Relaxed structures: Pnma NiGe(001) on Cmcm HfGe2(010)

3 cells of NiGe(001) on 4 of HfGe2(010), with [100] along [101]; the film is strained by +3.5% and −0.2% in the plane and −2.0% along its normal. The learned potential PET-MAD placed the film on the substrate, for up to three pairs of terminations. DFT then relaxed up to 6 Å on each side of the interface, with the rest of the substrate held and the rest of the film rigid, and the same atoms of each slab alone.

The interface (56 Ge, 16 Hf and 24 Ni atoms), relaxed in r2SCAN+rVV10:
96
Lattice="3.7328 3.7797 0 -7.4656 7.5595 0 0 0 38.4" pbc="T T F"
Ge 0.933 1.896 6.981
Ge -0.93 3.79 7
Ge 2.803 3.79 7
Ge -2.8 5.676 6.981
Ge 0.933 5.676 6.981
Ge -4.663 7.57 7
Ge -0.93 7.57 7
Ge -2.8 9.456 6.981
Hf -0.933 1.889 9.288
Hf -4.666 5.669 9.288
Hf -0.933 5.669 9.288
Hf -4.666 9.449 9.288
Ge -2.8 3.778 9.649
Ge 0.933 3.778 9.649
Ge -6.532 7.558 9.649
Ge -2.8 7.558 9.649
Ge -0.933 3.78 11.543
Ge 2.8 3.78 11.543
Ge -4.666 7.559 11.543
Ge -0.933 7.559 11.543
Hf 0.933 1.89 12.239
Hf -2.8 5.67 12.239
Hf 0.933 5.67 12.239
Hf -2.8 9.449 12.239
Ge -0.933 1.89 14.397
Ge -2.8 3.78 14.389
Ge 0.933 3.78 14.389
Ge -4.666 5.67 14.397
Ge -0.933 5.67 14.397
Ge -6.532 7.559 14.389
Ge -2.8 7.559 14.389
Ge -4.666 9.449 14.397
Hf 2.766 3.662 16.532
Hf -0.922 7.454 16.545
Hf -4.664 7.635 16.509
Hf -0.936 3.904 16.565
Ge 0.669 1.827 17.366
Ge -2.929 5.664 17.427
Ge 1.091 5.695 17.419
Ge -2.553 9.461 17.452
Ge -4.723 9.398 18.654
Ge -0.858 5.78 19.07
Hf 0.915 3.689 19.465
Hf -2.933 7.556 19.481
Hf -2.701 3.885 19.627
Hf -6.607 7.488 19.756
Ge -0.972 1.836 20.124
Ge -4.737 5.63 20.14
Ge -4.728 9.349 21.141
Ge -0.162 3.994 21.823
Ge -2.509 6.356 21.78
Ni 2.303 3.982 21.898
Ni -2.557 8.871 21.919
Ni -0.096 6.407 22.089
Ni 0.67 1.782 22.247
Ni -4.696 7.252 22.244
Ni -2.08 4.441 22.886
Ge -6.905 7.109 23.1
Ge -1.792 2.088 23.196
Ge -4.398 4.702 23.176
Ge 1.621 3.083 24.123
Ge -3.414 8.183 24.123
Ge -0.802 5.731 24.352
Ni -5.707 8.32 24.761
Ni -0.712 3.319 24.856
Ni -3.192 5.816 24.852
Ni 1.218 5.122 25.427
Ni -1.4 7.772 25.418
Ni -3.838 10.218 25.379
Ge -0.184 1.284 26.029
Ge -2.713 3.8 26.038
Ge -5.197 6.352 26.026
Ge -0.011 4.016 27.081
Ge -2.499 6.535 27.081
Ge -4.988 9.055 27.081
Ni 2.352 3.891 27.658
Ni -0.137 6.411 27.658
Ni -2.625 8.931 27.658
Ni 0.507 2.02 28.306
Ni -1.981 4.54 28.306
Ni -4.47 7.06 28.306
Ge -1.846 2.16 28.79
Ge -4.335 4.68 28.79
Ge -6.823 7.2 28.79
Ge 1.662 3.184 29.994
Ge -0.826 5.704 29.994
Ge -3.315 8.224 29.994
Ni -0.675 3.337 30.447
Ni -3.164 5.857 30.447
Ni -5.652 8.377 30.447
Ni 1.25 5.283 30.987
Ni -1.239 7.803 30.987
Ni -3.727 10.323 30.987
Ge -0.205 1.287 31.482
Ge -2.693 3.807 31.482
Ge -5.182 6.327 31.482

The strained slab of Pnma NiGe(001) alone (24 Ge and 24 Ni atoms), relaxed in r2SCAN+rVV10:
48
Lattice="3.7328 3.7797 0 -7.4656 7.5595 0 0 0 23.04" pbc="T T F"
Ge -5.033 8.991 6.55
Ge -0.056 3.95 6.55
Ge -2.546 6.469 6.551
Ni 2.241 3.761 7.119
Ni -0.248 6.281 7.119
Ni -2.736 8.8 7.119
Ni 0.457 1.943 7.655
Ni -2.032 4.463 7.656
Ni -4.522 6.984 7.655
Ge -1.892 2.09 8.047
Ge -4.38 4.611 8.047
Ge -6.869 7.129 8.047
Ge 1.616 3.112 9.281
Ge -0.873 5.632 9.281
Ge -3.361 8.152 9.281
Ni -0.744 3.244 9.785
Ni -3.233 5.764 9.785
Ni -5.721 8.283 9.785
Ni 1.145 5.156 10.408
Ni -1.343 7.676 10.408
Ni -3.832 10.196 10.408
Ge -0.219 1.258 10.988
Ge -2.707 3.778 10.988
Ge -5.196 6.297 10.988
Ge -0.025 3.977 12.05
Ge -2.514 6.497 12.05
Ge -5.003 9.017 12.05
Ni 2.337 3.853 12.627
Ni -0.151 6.373 12.627
Ni -2.64 8.892 12.627
Ni 0.492 1.982 13.275
Ni -1.996 4.502 13.275
Ni -4.485 7.021 13.275
Ge -1.861 2.122 13.759
Ge -4.349 4.642 13.759
Ge -6.838 7.162 13.759
Ge 1.647 3.145 14.963
Ge -0.841 5.665 14.963
Ge -3.33 8.185 14.963
Ni -0.69 3.299 15.416
Ni -3.178 5.819 15.416
Ni -5.667 8.338 15.416
Ni 1.235 5.245 15.956
Ni -1.253 7.765 15.956
Ni -3.742 10.285 15.956
Ge -0.22 1.249 16.451
Ge -2.708 3.769 16.451
Ge -5.197 6.289 16.451

The interface (56 Ge, 16 Hf and 24 Ni atoms), relaxed in r2SCAN+rVV10:
96
Lattice="3.7328 3.7797 0 -7.4656 7.5595 0 0 0 38.4" pbc="T T F"
Ge 0.933 1.887 6.998
Ge -2.8 5.667 6.998
Ge 0.933 5.667 6.998
Ge -2.8 9.447 6.998
Hf -0.936 3.778 7.158
Hf 2.797 3.778 7.158
Hf -4.669 7.557 7.158
Hf -0.936 7.557 7.158
Ge -0.935 1.887 9.128
Ge -4.667 5.667 9.128
Ge -0.935 5.667 9.128
Ge -4.667 9.447 9.128
Hf -2.799 3.775 9.852
Hf 0.934 3.775 9.852
Hf -6.532 7.555 9.852
Hf -2.799 7.555 9.852
Ge 0.933 1.89 11.982
Ge -0.933 3.78 11.99
Ge 2.8 3.78 11.99
Ge -2.8 5.67 11.982
Ge 0.933 5.67 11.982
Ge -4.666 7.559 11.99
Ge -0.933 7.559 11.99
Ge -2.8 9.449 11.982
Hf -0.933 1.89 14.139
Hf -4.666 5.67 14.139
Hf -0.933 5.67 14.139
Hf -4.666 9.449 14.139
Ge -2.8 3.78 14.835
Ge 0.933 3.78 14.835
Ge -6.532 7.559 14.835
Ge -2.8 7.559 14.835
Ge -0.928 3.793 16.633
Ge 2.817 3.8 16.634
Ge -4.653 7.565 16.635
Ge -0.964 7.522 16.659
Hf 0.95 1.904 17.238
Hf -2.852 5.619 17.307
Hf 0.957 5.684 17.316
Hf -2.783 9.475 17.308
Ge 0.894 3.764 19.364
Ge -0.976 5.613 19.366
Ge -2.859 7.52 19.374
Ge -4.669 9.428 19.363
Ge -0.866 1.911 19.573
Ge -2.729 3.75 19.582
Ge -4.695 5.737 19.587
Ge -6.505 7.641 19.57
Ge -1.201 7.262 21.375
Ge 1.274 4.61 21.646
Ge -3.804 9.788 21.643
Ni -0.044 0.897 21.837
Ni -2.613 3.275 21.979
Ni -5.136 5.822 21.986
Ni -3.17 7.701 22.649
Ni -0.761 5.272 22.657
Ni 1.77 2.702 22.886
Ge -0.58 2.899 23.116
Ge -3.087 5.35 23.117
Ge -5.52 7.89 23.106
Ge 0.462 6.445 24.235
Ge -2.007 8.937 24.234
Ge 3.018 3.973 24.261
Ni -1.913 6.532 24.815
Ni -4.37 9.057 24.847
Ni 0.586 4.047 24.851
Ni -1.269 2.171 25.427
Ni -3.757 4.67 25.434
Ni -6.224 7.185 25.425
Ge 1.113 2.04 26.023
Ge -1.386 4.56 26.033
Ge -3.864 7.069 26.033
Ge 1.303 4.757 27.085
Ge -1.186 7.277 27.085
Ge -3.674 9.796 27.085
Ni -0.067 0.853 27.663
Ni -2.555 3.372 27.663
Ni -5.044 5.892 27.663
Ni 1.821 2.761 28.311
Ni -0.667 5.281 28.311
Ni -3.156 7.801 28.311
Ge -0.532 2.902 28.795
Ge -3.021 5.421 28.795
Ge -5.509 7.941 28.795
Ge 2.976 3.925 29.999
Ge 0.488 6.445 29.999
Ge -2.001 8.965 29.999
Ni 0.639 4.078 30.452
Ni -1.85 6.598 30.452
Ni -4.338 9.118 30.452
Ni -1.169 2.245 30.992
Ni -3.658 4.764 30.992
Ni -6.146 7.284 30.992
Ge 1.109 2.029 31.487
Ge -1.379 4.548 31.487
Ge -3.868 7.068 31.487
